Relaxed structures from a DFT study of AlEt3 adsorbed on bare Mo(110)

They can include metastable forms and reference structures, such as a clean host or a free molecule. Learned potentials proposed many of the starting structures, and made any amorphous part.

A slab (AlC6H15Mo64), relaxed in r2SCAN+rVV10 with the first 32 atoms held:
86
Lattice="10.8912 0 0 -3.6304 10.2683 0 0 0 28" pbc="T T F"
Mo 0.908 1.284 5
Mo 3.63 1.284 5
Mo 6.353 1.284 5
Mo 9.076 1.284 5
Mo 0 3.851 5
Mo 2.723 3.851 5
Mo 5.446 3.851 5
Mo 8.168 3.851 5
Mo -0.908 6.418 5
Mo 1.815 6.418 5
Mo 4.538 6.418 5
Mo 7.261 6.418 5
Mo -1.815 8.985 5
Mo 0.908 8.985 5
Mo 3.63 8.985 5
Mo 6.353 8.985 5
Mo 0 0 7.223
Mo 2.723 0 7.223
Mo 5.446 0 7.223
Mo 8.168 0 7.223
Mo -0.908 2.567 7.223
Mo 1.815 2.567 7.223
Mo 4.538 2.567 7.223
Mo 7.261 2.567 7.223
Mo -1.815 5.134 7.223
Mo 0.908 5.134 7.223
Mo 3.63 5.134 7.223
Mo 6.353 5.134 7.223
Mo -2.723 7.701 7.223
Mo 0 7.701 7.223
Mo 2.723 7.701 7.223
Mo 5.446 7.701 7.223
Mo 3.63 1.282 9.445
Mo 6.353 1.284 9.447
Mo 2.721 3.846 9.446
Mo 8.172 3.848 9.446
Mo -0.906 6.416 9.449
Mo -1.813 8.986 9.447
Mo 0.916 8.979 9.447
Mo 6.356 8.988 9.447
Mo 0.904 1.284 9.462
Mo 9.072 1.282 9.457
Mo -0.002 3.855 9.456
Mo 5.439 3.858 9.461
Mo 1.831 6.407 9.467
Mo 4.522 6.43 9.47
Mo 7.252 6.422 9.458
Mo 3.646 8.974 9.464
Mo 0.005 0.009 11.576
Mo 2.723 0 11.585
Mo 5.432 0.032 11.56
Mo 8.182 0.021 11.577
Mo 1.803 2.548 11.565
Mo 4.55 2.538 11.572
Mo 7.273 2.566 11.59
Mo 9.97 2.574 11.599
Mo -1.807 5.122 11.591
Mo 0.889 5.116 11.581
Mo 6.383 5.116 11.555
Mo -2.692 7.704 11.564
Mo -0.031 7.705 11.568
Mo 3.609 5.09 11.681
Mo 2.691 7.733 11.68
Mo 5.481 7.726 11.687
H 1.71 8.29 13.428
H 3.757 4.005 13.489
H 6.473 8.037 13.555
Al 4.028 6.758 13.802
C 2.448 7.949 14.231
C 3.689 4.824 14.273
C 5.816 7.516 14.317
H 6.853 5.585 14.401
H 1.513 4.905 14.476
H 3.568 9.807 14.502
H 1.787 7.294 14.811
H 4.568 4.562 14.874
C 2.39 4.565 15.04
C 6.701 6.479 15.019
H 5.597 8.363 14.979
C 2.809 9.21 15.02
H 2.241 3.501 15.248
H 7.697 6.873 15.248
H 1.942 9.861 15.175
H 2.381 5.096 15.995
H 6.249 6.147 15.958
H 3.209 8.954 16.005

A slab (AlC6H15Mo64), relaxed in r2SCAN+rVV10 with the first 32 atoms held:
86
Lattice="10.8912 0 0 -3.6304 10.2683 0 0 0 28" pbc="T T F"
Mo 0.908 1.284 5
Mo 3.63 1.284 5
Mo 6.353 1.284 5
Mo 9.076 1.284 5
Mo 0 3.851 5
Mo 2.723 3.851 5
Mo 5.446 3.851 5
Mo 8.168 3.851 5
Mo -0.908 6.418 5
Mo 1.815 6.418 5
Mo 4.538 6.418 5
Mo 7.261 6.418 5
Mo -1.815 8.985 5
Mo 0.908 8.985 5
Mo 3.63 8.985 5
Mo 6.353 8.985 5
Mo 0 0 7.223
Mo 2.723 0 7.223
Mo 5.446 0 7.223
Mo 8.168 0 7.223
Mo -0.908 2.567 7.223
Mo 1.815 2.567 7.223
Mo 4.538 2.567 7.223
Mo 7.261 2.567 7.223
Mo -1.815 5.134 7.223
Mo 0.908 5.134 7.223
Mo 3.63 5.134 7.223
Mo 6.353 5.134 7.223
Mo -2.723 7.701 7.223
Mo 0 7.701 7.223
Mo 2.723 7.701 7.223
Mo 5.446 7.701 7.223
Mo 0.908 1.281 9.447
Mo 3.632 1.283 9.449
Mo -0.002 3.847 9.447
Mo 5.449 3.848 9.446
Mo 7.26 6.417 9.447
Mo -1.807 8.979 9.447
Mo 3.634 8.988 9.445
Mo 6.355 8.986 9.445
Mo 6.348 1.284 9.456
Mo 9.074 1.286 9.462
Mo 2.716 3.858 9.458
Mo 8.168 3.855 9.457
Mo -0.892 6.407 9.463
Mo 1.798 6.428 9.47
Mo 4.528 6.421 9.461
Mo 0.923 8.973 9.467
Mo 0 -0.001 11.585
Mo 2.709 0.028 11.568
Mo 5.457 0.024 11.58
Mo 8.182 0.018 11.565
Mo 1.822 2.537 11.564
Mo 4.552 2.564 11.591
Mo 7.25 2.578 11.6
Mo 9.976 2.559 11.576
Mo 3.657 5.112 11.555
Mo 6.358 5.123 11.59
Mo 9.061 5.115 11.577
Mo 5.477 7.699 11.572
Mo 8.134 7.703 11.56
Mo 0.895 5.092 11.687
Mo -0.04 7.721 11.679
Mo 2.757 7.736 11.681
H -0.888 8.465 13.426
H 3.831 7.955 13.487
H 0.927 4.055 13.555
Al 1.325 6.785 13.802
C -0.323 7.882 14.229
C 1.201 4.847 14.317
C 3.037 7.746 14.271
H 3.365 4.507 14.403
H -1.705 6.21 14.502
H 2.237 9.771 14.478
H 0.077 8.723 14.809
H 3.576 7.003 14.871
C 2.47 4.354 15.02
H 0.328 4.774 14.977
C -1.394 7.125 15.019
C 2.851 9.057 15.04
H 2.428 3.285 15.249
H -2.296 7.728 15.171
H 3.805 9.55 15.247
H 2.634 4.89 15.959
H -1.022 6.834 16.005
H 2.349 8.888 15.996

A slab (AlC6H15Mo64), relaxed in r2SCAN+rVV10 with the first 32 atoms held:
86
Lattice="10.8912 0 0 -3.6304 10.2683 0 0 0 28" pbc="T T F"
Mo 0.908 1.284 5
Mo 3.63 1.284 5
Mo 6.353 1.284 5
Mo 9.076 1.284 5
Mo 0 3.851 5
Mo 2.723 3.851 5
Mo 5.446 3.851 5
Mo 8.168 3.851 5
Mo -0.908 6.418 5
Mo 1.815 6.418 5
Mo 4.538 6.418 5
Mo 7.261 6.418 5
Mo -1.815 8.985 5
Mo 0.908 8.985 5
Mo 3.63 8.985 5
Mo 6.353 8.985 5
Mo 0 0 7.223
Mo 2.723 0 7.223
Mo 5.446 0 7.223
Mo 8.168 0 7.223
Mo -0.908 2.567 7.223
Mo 1.815 2.567 7.223
Mo 4.538 2.567 7.223
Mo 7.261 2.567 7.223
Mo -1.815 5.134 7.223
Mo 0.908 5.134 7.223
Mo 3.63 5.134 7.223
Mo 6.353 5.134 7.223
Mo -2.723 7.701 7.223
Mo 0 7.701 7.223
Mo 2.723 7.701 7.223
Mo 5.446 7.701 7.223
Mo 3.626 1.281 9.445
Mo 0.004 3.85 9.446
Mo 7.259 6.422 9.447
Mo 3.632 8.985 9.45
Mo 6.351 8.988 9.448
Mo 0.899 1.288 9.45
Mo 6.337 1.287 9.46
Mo 9.068 1.292 9.45
Mo 2.733 3.847 9.458
Mo 5.463 3.841 9.468
Mo 8.165 3.858 9.459
Mo -0.905 6.416 9.458
Mo 1.812 6.417 9.45
Mo 4.543 6.41 9.458
Mo -1.814 8.983 9.462
Mo 0.913 8.982 9.459
Mo -0.88 2.559 11.612
Mo 1.783 2.568 11.57
Mo 0.916 5.145 11.589
Mo 3.615 5.149 11.565
Mo -1.792 5.162 11.555
Mo -2.718 7.715 11.579
Mo 0.009 7.695 11.6
Mo 2.716 7.695 11.598
Mo 5.437 7.732 11.572
Mo 1.807 10.236 11.572
Mo 4.549 10.237 11.579
Mo -0.924 10.251 11.568
Mo 7.26 10.262 11.585
Mo 4.492 2.533 11.671
Mo 7.31 2.526 11.653
Mo 6.37 5.184 11.671
H 3.525 2.235 13.56
Al 5.976 3.461 13.716
H 6.506 6.127 13.657
H 9.867 2.378 13.823
H 7.729 1.187 14.023
C 7.697 2.281 14.102
C 4.35 2.435 14.307
H 9.136 3.924 14.34
H 5.251 0.441 14.41
C 9.07 2.838 14.449
C 6.239 5.322 14.396
H 4.109 5.776 14.59
C 4.62 1.105 15.016
H 7.079 2.372 15.03
H 3.831 3.144 14.965
H 7.145 5.312 15.017
H 3.698 0.556 15.227
C 5.026 5.827 15.187
H 9.393 2.582 15.466
H 5.144 6.87 15.495
H 5.141 1.255 15.966
H 4.862 5.229 16.087

A slab (AlC6H15Mo64), relaxed in r2SCAN+rVV10 with the first 32 atoms held:
86
Lattice="10.8912 0 0 -3.6304 10.2683 0 0 0 28" pbc="T T F"
Mo 0.908 1.284 5
Mo 3.63 1.284 5
Mo 6.353 1.284 5
Mo 9.076 1.284 5
Mo 0 3.851 5
Mo 2.723 3.851 5
Mo 5.446 3.851 5
Mo 8.168 3.851 5
Mo -0.908 6.418 5
Mo 1.815 6.418 5
Mo 4.538 6.418 5
Mo 7.261 6.418 5
Mo -1.815 8.985 5
Mo 0.908 8.985 5
Mo 3.63 8.985 5
Mo 6.353 8.985 5
Mo 0 0 7.223
Mo 2.723 0 7.223
Mo 5.446 0 7.223
Mo 8.168 0 7.223
Mo -0.908 2.567 7.223
Mo 1.815 2.567 7.223
Mo 4.538 2.567 7.223
Mo 7.261 2.567 7.223
Mo -1.815 5.134 7.223
Mo 0.908 5.134 7.223
Mo 3.63 5.134 7.223
Mo 6.353 5.134 7.223
Mo -2.723 7.701 7.223
Mo 0 7.701 7.223
Mo 2.723 7.701 7.223
Mo 5.446 7.701 7.223
Mo 0.913 1.295 9.434
Mo 3.631 1.283 9.441
Mo 9.079 1.263 9.449
Mo 2.725 3.855 9.445
Mo 5.445 3.852 9.439
Mo -1.816 8.983 9.447
Mo 6.336 8.983 9.448
Mo 6.363 1.279 9.462
Mo 8.178 3.844 9.471
Mo -0.01 3.857 9.46
Mo -0.914 6.425 9.456
Mo 1.821 6.421 9.463
Mo 4.542 6.412 9.451
Mo 7.271 6.416 9.454
Mo 0.899 8.986 9.459
Mo 3.628 8.977 9.457
Mo 0.009 0.021 11.582
Mo 1.841 2.535 11.562
Mo 4.52 2.579 11.583
Mo 7.225 2.571 11.556
Mo 0.932 5.14 11.578
Mo 3.657 5.124 11.583
Mo 6.34 5.146 11.584
Mo -2.711 7.693 11.596
Mo -0.016 7.708 11.585
Mo 2.724 7.702 11.572
Mo 5.457 7.703 11.587
Mo -0.915 10.263 11.599
Mo 1.775 10.264 11.562
Mo -0.882 2.635 11.679
Mo 9.048 5.104 11.655
Mo 4.551 10.257 11.725
H 3.284 10.086 13.507
C -1.131 3.968 13.614
H 9.113 4.895 13.713
H 0.792 5.065 13.831
Al 9.704 0.541 13.873
H 6.975 2.325 14.138
C 7.691 0.251 14.194
H 9.161 3.287 14.229
C 0.185 4.273 14.327
H 0.823 3.39 14.409
C 7.11 1.5 14.856
H 4.152 9.7 14.92
H 6.123 1.316 15.292
H 0.025 4.67 15.338
H 0.711 0.733 15.533
C 10.517 0.818 15.655
H 7.759 1.879 15.652
H -0.553 1.855 15.967
H 6.548 9.077 16.451
C 6.395 10.121 16.739
H 5.328 10.245 16.939
H 10.549 0.003 17.687

A slab (AlC6H15Mo64), relaxed in r2SCAN+rVV10 with the first 32 atoms held:
86
Lattice="10.8912 0 0 -3.6304 10.2683 0 0 0 28" pbc="T T F"
Mo 0.908 1.284 5
Mo 3.63 1.284 5
Mo 6.353 1.284 5
Mo 9.076 1.284 5
Mo 0 3.851 5
Mo 2.723 3.851 5
Mo 5.446 3.851 5
Mo 8.168 3.851 5
Mo -0.908 6.418 5
Mo 1.815 6.418 5
Mo 4.538 6.418 5
Mo 7.261 6.418 5
Mo -1.815 8.985 5
Mo 0.908 8.985 5
Mo 3.63 8.985 5
Mo 6.353 8.985 5
Mo 0 0 7.223
Mo 2.723 0 7.223
Mo 5.446 0 7.223
Mo 8.168 0 7.223
Mo -0.908 2.567 7.223
Mo 1.815 2.567 7.223
Mo 4.538 2.567 7.223
Mo 7.261 2.567 7.223
Mo -1.815 5.134 7.223
Mo 0.908 5.134 7.223
Mo 3.63 5.134 7.223
Mo 6.353 5.134 7.223
Mo -2.723 7.701 7.223
Mo 0 7.701 7.223
Mo 2.723 7.701 7.223
Mo 5.446 7.701 7.223
Mo 6.355 1.279 9.443
Mo 2.72 3.84 9.44
Mo 8.168 3.836 9.449
Mo -0.918 6.407 9.428
Mo 0.905 8.986 9.437
Mo 6.365 8.987 9.435
Mo 0.913 1.285 9.46
Mo 3.64 1.275 9.459
Mo 9.085 1.276 9.457
Mo 0.002 3.85 9.456
Mo 5.432 3.862 9.464
Mo 1.834 6.406 9.469
Mo 4.524 6.424 9.458
Mo 7.26 6.419 9.459
Mo -1.826 8.988 9.452
Mo 3.627 8.988 9.471
Mo 4.531 2.6 11.544
Mo 8.187 0.006 11.572
Mo -0.888 2.568 11.59
Mo 1.823 2.568 11.585
Mo 7.284 2.584 11.564
Mo -1.8 5.143 11.587
Mo 0.907 5.129 11.59
Mo 6.433 5.094 11.563
Mo -0.042 7.673 11.568
Mo 5.455 7.662 11.618
Mo 8.144 7.705 11.603
Mo -0.918 10.244 11.61
Mo 7.264 10.253 11.59
Mo 5.471 0.008 11.717
Mo 3.622 5.177 11.719
Mo 2.626 7.744 11.661
C 3.997 6.805 13.316
H 5.641 1.331 13.607
H 3.856 4.546 13.62
H 4.937 7.369 13.609
H 3.162 7.511 13.642
Al 0.833 8.919 13.743
H 7.699 0.058 14.186
C 5.544 0.38 14.179
C 3.907 5.554 14.177
H 4.803 5.416 14.784
H 3.014 5.549 14.805
C 6.864 0.111 14.9
H 4.751 0.64 14.897
H 0.398 5.977 14.962
H -1.177 6.733 14.989
H 3.225 9.426 15.437
C -0.21 6.712 15.499
C 0.447 8.093 15.503
H 7.112 0.897 15.619
H -0.187 8.806 16.047
H 1.39 8.061 16.065
H -0.374 6.328 16.511

A slab (AlC6H15Mo64), relaxed in r2SCAN+rVV10 with the first 32 atoms held:
86
Lattice="10.8912 0 0 -3.6304 10.2683 0 0 0 28" pbc="T T F"
Mo 0.908 1.284 5
Mo 3.63 1.284 5
Mo 6.353 1.284 5
Mo 9.076 1.284 5
Mo 0 3.851 5
Mo 2.723 3.851 5
Mo 5.446 3.851 5
Mo 8.168 3.851 5
Mo -0.908 6.418 5
Mo 1.815 6.418 5
Mo 4.538 6.418 5
Mo 7.261 6.418 5
Mo -1.815 8.985 5
Mo 0.908 8.985 5
Mo 3.63 8.985 5
Mo 6.353 8.985 5
Mo 0 0 7.223
Mo 2.723 0 7.223
Mo 5.446 0 7.223
Mo 8.168 0 7.223
Mo -0.908 2.567 7.223
Mo 1.815 2.567 7.223
Mo 4.538 2.567 7.223
Mo 7.261 2.567 7.223
Mo -1.815 5.134 7.223
Mo 0.908 5.134 7.223
Mo 3.63 5.134 7.223
Mo 6.353 5.134 7.223
Mo -2.723 7.701 7.223
Mo 0 7.701 7.223
Mo 2.723 7.701 7.223
Mo 5.446 7.701 7.223
Mo 0.904 1.284 9.445
Mo 3.606 1.264 9.424
Mo 0.011 3.845 9.445
Mo 5.469 3.834 9.446
Mo 7.266 6.437 9.442
Mo -1.809 8.98 9.447
Mo 3.627 8.988 9.446
Mo 6.349 1.286 9.458
Mo 9.053 1.299 9.459
Mo 2.724 3.856 9.456
Mo 8.163 3.854 9.462
Mo -0.91 6.425 9.464
Mo 1.825 6.416 9.452
Mo 4.546 6.407 9.467
Mo 0.916 8.988 9.458
Mo 6.366 8.98 9.457
Mo 4.498 2.523 11.535
Mo -0.001 0.02 11.577
Mo 2.718 0.001 11.564
Mo -0.876 2.569 11.571
Mo 1.821 2.57 11.608
Mo -1.737 5.1 11.558
Mo 0.918 5.134 11.589
Mo 3.631 5.133 11.617
Mo 6.411 5.172 11.639
Mo 0.02 7.692 11.572
Mo 2.737 7.696 11.596
Mo 5.403 7.764 11.606
Mo 1.807 10.261 11.598
Mo 4.535 10.267 11.567
Mo 8.126 7.693 11.706
Mo 7.264 2.584 11.791
C 6.682 6.916 13.322
H 6.482 5.795 13.548
H 8.036 1.811 13.572
H -2.044 7.578 13.594
Al 5.589 3.485 13.736
H 5.755 7.406 13.723
C 7.381 2.485 14.206
C 7.874 7.34 14.165
H 8.826 4.091 14.458
H 3.59 5.737 14.586
H 7.666 8.24 14.742
H 6.864 1.735 14.821
H 8.216 6.537 14.822
H 2.768 4.233 14.964
C 8.308 3.342 15.065
C 3.547 4.915 15.315
C 4.896 4.207 15.446
H 9.079 2.738 15.555
H 7.754 3.864 15.849
H 5.644 4.901 15.853
H 4.83 3.389 16.173
H 3.205 5.35 16.26

The free adsorbate (AlC6H15), relaxed in r2SCAN+rVV10:
22
AlC6H15
Al -0.001 0 -0.005
C -1.228 2.712 0.001
C -1.545 1.211 -0.011
H -2.129 3.331 -0.004
H -0.65 2.993 0.884
H -0.633 3.003 -0.867
H -2.169 0.967 -0.882
H -2.185 0.956 0.845
C 2.962 -0.291 0.026
C 1.82 0.733 0.008
H 2.924 -0.95 -0.845
H 3.949 0.18 0.03
H 2.91 -0.935 0.906
H 1.912 1.411 0.868
H 1.927 1.399 -0.859
C -1.733 -2.421 -0.011
C -0.276 -1.944 -0.014
H -2.271 -2.063 0.87
H -2.28 -2.05 -0.881
H -1.818 -3.511 -0.018
H 0.253 -2.36 -0.883
H 0.261 -2.371 0.844

A slab (AlC6H15Mo64), relaxed in rev-vdW-DF2 with the first 32 atoms held:
86
Lattice="10.9054 0 0 -3.6351 10.2817 0 0 0 28.0364" pbc="T T F"
Mo 0.909 1.286 5.007
Mo 3.635 1.286 5.007
Mo 6.361 1.286 5.007
Mo 9.088 1.286 5.007
Mo 0 3.856 5.007
Mo 2.727 3.856 5.007
Mo 5.453 3.856 5.007
Mo 8.179 3.856 5.007
Mo -0.909 6.426 5.007
Mo 1.817 6.426 5.007
Mo 4.544 6.426 5.007
Mo 7.27 6.426 5.007
Mo -1.817 8.997 5.007
Mo 0.909 8.997 5.007
Mo 3.635 8.997 5.007
Mo 6.361 8.997 5.007
Mo 0 0 7.232
Mo 2.727 0 7.232
Mo 5.453 0 7.232
Mo 8.179 0 7.232
Mo -0.909 2.57 7.232
Mo 1.817 2.57 7.232
Mo 4.544 2.57 7.232
Mo 7.27 2.57 7.232
Mo -1.817 5.141 7.232
Mo 0.909 5.141 7.232
Mo 3.635 5.141 7.232
Mo 6.361 5.141 7.232
Mo -2.727 7.711 7.232
Mo 0 7.711 7.232
Mo 2.727 7.711 7.232
Mo 5.453 7.711 7.232
Mo 0.905 1.286 9.471
Mo 3.633 1.283 9.455
Mo 6.363 1.287 9.457
Mo 9.084 1.284 9.467
Mo -0.002 3.86 9.466
Mo 2.725 3.852 9.456
Mo 5.444 3.863 9.47
Mo 8.183 3.853 9.457
Mo -0.908 6.424 9.459
Mo 1.835 6.415 9.48
Mo 4.528 6.439 9.484
Mo 7.261 6.431 9.468
Mo -1.815 8.999 9.456
Mo 0.919 8.989 9.458
Mo 3.651 8.984 9.476
Mo 6.364 8.998 9.458
Mo 0.006 0.01 11.591
Mo 2.727 0 11.597
Mo 5.443 0.031 11.57
Mo 8.193 0.022 11.592
Mo 4.556 2.542 11.582
Mo 1.806 2.552 11.582
Mo 7.282 2.568 11.605
Mo 9.984 2.577 11.613
Mo -1.809 5.13 11.605
Mo 0.892 5.121 11.594
Mo 6.388 5.125 11.566
Mo -2.696 7.715 11.575
Mo -0.031 7.712 11.578
Mo 3.613 5.098 11.7
Mo 2.696 7.739 11.697
Mo 5.487 7.738 11.704
H 1.691 8.279 13.45
H 3.777 3.997 13.51
H 6.476 8.091 13.579
Al 4.039 6.766 13.828
C 3.732 4.819 14.303
C 5.818 7.567 14.348
C 2.433 7.939 14.259
H 6.935 5.676 14.462
H 3.5 9.835 14.546
H 1.553 4.837 14.565
H 1.778 7.256 14.831
H 4.643 4.568 14.877
H 5.564 8.426 14.996
C 2.462 4.547 15.121
C 6.721 6.564 15.083
C 2.768 9.197 15.07
H 1.875 9.819 15.256
H 2.356 3.478 15.373
H 7.697 7.005 15.35
H 6.249 6.207 16.013
H 3.198 8.935 16.05
H 2.462 5.115 16.065

A slab (AlC6H15Mo64), relaxed in vdW-DF2 with the first 32 atoms held:
86
Lattice="11.1831 0 0 -3.7277 10.5435 0 0 0 28.7504" pbc="T T F"
Mo 0.932 1.318 5.134
Mo 3.727 1.318 5.134
Mo 6.523 1.318 5.134
Mo 9.319 1.318 5.134
Mo 0 3.954 5.134
Mo 2.796 3.954 5.134
Mo 5.592 3.954 5.134
Mo 8.387 3.954 5.134
Mo -0.932 6.59 5.134
Mo 1.864 6.59 5.134
Mo 4.66 6.59 5.134
Mo 7.456 6.59 5.134
Mo -1.864 9.226 5.134
Mo 0.932 9.226 5.134
Mo 3.727 9.226 5.134
Mo 6.523 9.226 5.134
Mo 0 0 7.417
Mo 2.796 0 7.417
Mo 5.592 0 7.417
Mo 8.387 0 7.417
Mo -0.932 2.636 7.417
Mo 1.864 2.636 7.417
Mo 4.66 2.636 7.417
Mo 7.456 2.636 7.417
Mo -1.864 5.272 7.417
Mo 0.932 5.272 7.417
Mo 3.727 5.272 7.417
Mo 6.523 5.272 7.417
Mo -2.796 7.907 7.417
Mo 0 7.907 7.417
Mo 2.796 7.907 7.417
Mo 5.592 7.907 7.417
Mo 0.929 1.319 9.715
Mo 3.725 1.316 9.701
Mo 6.524 1.318 9.703
Mo 9.315 1.315 9.71
Mo -0.001 3.958 9.71
Mo 2.797 3.952 9.704
Mo 5.582 3.96 9.715
Mo 8.392 3.95 9.702
Mo -0.931 6.588 9.704
Mo 1.882 6.581 9.726
Mo 4.645 6.601 9.735
Mo 7.447 6.594 9.713
Mo -1.862 9.228 9.703
Mo 0.94 9.22 9.703
Mo 3.741 9.212 9.724
Mo 6.525 9.224 9.706
Mo 0.006 0.006 11.889
Mo 2.794 0.001 11.892
Mo 5.586 0.026 11.865
Mo 8.397 0.022 11.887
Mo 1.854 2.62 11.881
Mo 4.667 2.612 11.875
Mo 7.467 2.633 11.902
Mo 10.24 2.641 11.906
Mo -1.857 5.261 11.903
Mo 0.914 5.253 11.886
Mo 6.556 5.252 11.858
Mo -2.774 7.913 11.872
Mo -0.025 7.906 11.871
Mo 3.709 5.245 12
Mo 2.781 7.921 11.979
Mo 5.614 7.925 11.994
H 3.883 4.192 14.021
H 1.81 8.451 14.004
H 6.54 8.245 14.13
Al 4.115 6.953 14.291
C 3.872 4.983 14.806
C 2.497 8.1 14.809
C 5.895 7.752 14.889
H 7.085 5.902 15.055
H 3.501 10.032 15.139
H 1.7 4.913 15.162
H 4.797 4.757 15.35
H 1.85 7.408 15.365
H 5.614 8.599 15.528
C 2.632 4.697 15.693
C 6.801 6.762 15.67
C 2.836 9.344 15.67
H 1.936 9.906 15.94
H 2.594 3.648 16.004
H 7.728 7.24 16.003
H 2.64 5.311 16.598
H 6.292 6.373 16.557
H 3.337 9.056 16.599

A slab (AlC6H15Mo64), relaxed in rev-vdW-DF2 with the first 32 atoms held:
86
Lattice="10.9054 0 0 -3.6351 10.2817 0 0 0 28.0364" pbc="T T F"
Mo 0.909 1.286 5.007
Mo 3.635 1.286 5.007
Mo 6.361 1.286 5.007
Mo 9.088 1.286 5.007
Mo 0 3.856 5.007
Mo 2.727 3.856 5.007
Mo 5.453 3.856 5.007
Mo 8.179 3.856 5.007
Mo -0.909 6.426 5.007
Mo 1.817 6.426 5.007
Mo 4.544 6.426 5.007
Mo 7.27 6.426 5.007
Mo -1.817 8.997 5.007
Mo 0.909 8.997 5.007
Mo 3.635 8.997 5.007
Mo 6.361 8.997 5.007
Mo 0 0 7.232
Mo 2.727 0 7.232
Mo 5.453 0 7.232
Mo 8.179 0 7.232
Mo -0.909 2.57 7.232
Mo 1.817 2.57 7.232
Mo 4.544 2.57 7.232
Mo 7.27 2.57 7.232
Mo -1.817 5.141 7.232
Mo 0.909 5.141 7.232
Mo 3.635 5.141 7.232
Mo 6.361 5.141 7.232
Mo -2.727 7.711 7.232
Mo 0 7.711 7.232
Mo 2.727 7.711 7.232
Mo 5.453 7.711 7.232
Mo -0.92 6.414 9.435
Mo 0.908 8.999 9.448
Mo 6.373 8.997 9.447
Mo 0.914 1.286 9.472
Mo 3.645 1.275 9.47
Mo 6.363 1.281 9.456
Mo 9.097 1.279 9.468
Mo 2.725 3.846 9.452
Mo 8.178 3.841 9.46
Mo 0.003 3.856 9.467
Mo 5.439 3.867 9.473
Mo 1.838 6.413 9.48
Mo 4.529 6.431 9.469
Mo 7.27 6.43 9.469
Mo -1.828 9.001 9.463
Mo 3.631 8.999 9.483
Mo 8.198 0.009 11.583
Mo -0.891 2.571 11.605
Mo 1.825 2.572 11.6
Mo 4.537 2.604 11.556
Mo 7.294 2.585 11.582
Mo -1.802 5.148 11.601
Mo 0.908 5.134 11.602
Mo 6.438 5.1 11.574
Mo -0.045 7.683 11.578
Mo 5.462 7.671 11.634
Mo 8.155 7.713 11.618
Mo -0.92 10.257 11.621
Mo 7.273 10.266 11.606
Mo 5.479 0.006 11.736
Mo 3.628 5.189 11.732
Mo 2.631 7.759 11.674
C 3.991 6.821 13.334
H 5.616 1.341 13.604
H 3.867 4.55 13.636
H 4.944 7.382 13.626
H 3.159 7.54 13.664
Al 0.825 8.917 13.771
C 5.509 0.398 14.205
C 3.889 5.568 14.198
H 7.674 0.114 14.271
H 4.778 5.438 14.833
H 2.975 5.556 14.808
H 4.688 0.679 14.896
C 6.816 0.16 14.968
H 0.31 5.959 14.958
H -1.243 6.784 15.053
C -0.253 6.715 15.532
C 0.463 8.07 15.539
H 3.176 9.492 15.527
H 7.028 0.969 15.689
H 1.434 7.985 16.062
H -0.121 8.806 16.123
H -0.4 6.318 16.55

A slab (AlC6H15Mo64), relaxed in vdW-DF2 with the first 32 atoms held:
86
Lattice="11.1831 0 0 -3.7277 10.5435 0 0 0 28.7504" pbc="T T F"
Mo 0.932 1.318 5.134
Mo 3.727 1.318 5.134
Mo 6.523 1.318 5.134
Mo 9.319 1.318 5.134
Mo 0 3.954 5.134
Mo 2.796 3.954 5.134
Mo 5.592 3.954 5.134
Mo 8.387 3.954 5.134
Mo -0.932 6.59 5.134
Mo 1.864 6.59 5.134
Mo 4.66 6.59 5.134
Mo 7.456 6.59 5.134
Mo -1.864 9.226 5.134
Mo 0.932 9.226 5.134
Mo 3.727 9.226 5.134
Mo 6.523 9.226 5.134
Mo 0 0 7.417
Mo 2.796 0 7.417
Mo 5.592 0 7.417
Mo 8.387 0 7.417
Mo -0.932 2.636 7.417
Mo 1.864 2.636 7.417
Mo 4.66 2.636 7.417
Mo 7.456 2.636 7.417
Mo -1.864 5.272 7.417
Mo 0.932 5.272 7.417
Mo 3.727 5.272 7.417
Mo 6.523 5.272 7.417
Mo -2.796 7.907 7.417
Mo 0 7.907 7.417
Mo 2.796 7.907 7.417
Mo 5.592 7.907 7.417
Mo 0.936 1.318 9.713
Mo 3.738 1.313 9.712
Mo 6.524 1.313 9.705
Mo 9.328 1.311 9.71
Mo 2.795 3.946 9.695
Mo 8.386 3.938 9.703
Mo 0.002 3.954 9.708
Mo 5.578 3.965 9.716
Mo -0.942 6.579 9.68
Mo 1.882 6.583 9.727
Mo 4.645 6.591 9.727
Mo 7.456 6.592 9.708
Mo -1.872 9.228 9.707
Mo 0.932 9.23 9.703
Mo 3.721 9.227 9.727
Mo 6.534 9.222 9.694
Mo 4.64 2.679 11.842
Mo 8.407 0.006 11.87
Mo -0.916 2.635 11.898
Mo 1.875 2.636 11.897
Mo 7.476 2.647 11.882
Mo 6.604 5.229 11.867
Mo -1.846 5.285 11.895
Mo 0.929 5.266 11.888
Mo -0.019 7.889 11.897
Mo 5.616 7.873 11.929
Mo 8.361 7.911 11.902
Mo -3.723 10.537 11.905
Mo -0.951 10.516 11.913
Mo 3.724 5.332 12.02
Mo 2.711 7.934 11.963
Mo 1.9 10.534 12.019
C 4.028 7.007 13.815
H 5.007 7.505 14.022
H 5.843 1.212 14.117
H 4.022 4.773 14.193
H 3.286 7.746 14.176
Al 0.744 9.241 14.157
C 3.927 5.753 14.722
C 5.575 0.358 14.76
H 3.923 10.237 15.014
H 2.965 5.721 15.236
H -0.383 6.284 15.212
H 4.763 0.77 15.378
H 4.737 5.731 15.456
H -1.693 7.427 15.461
C 6.806 0.009 15.634
C -0.722 7.106 15.85
C 0.297 8.268 15.863
H 7.137 0.873 16.22
H 1.255 7.91 16.268
H 2.867 9.742 16.338
H -0.04 9.049 16.56
H -0.885 6.7 16.853
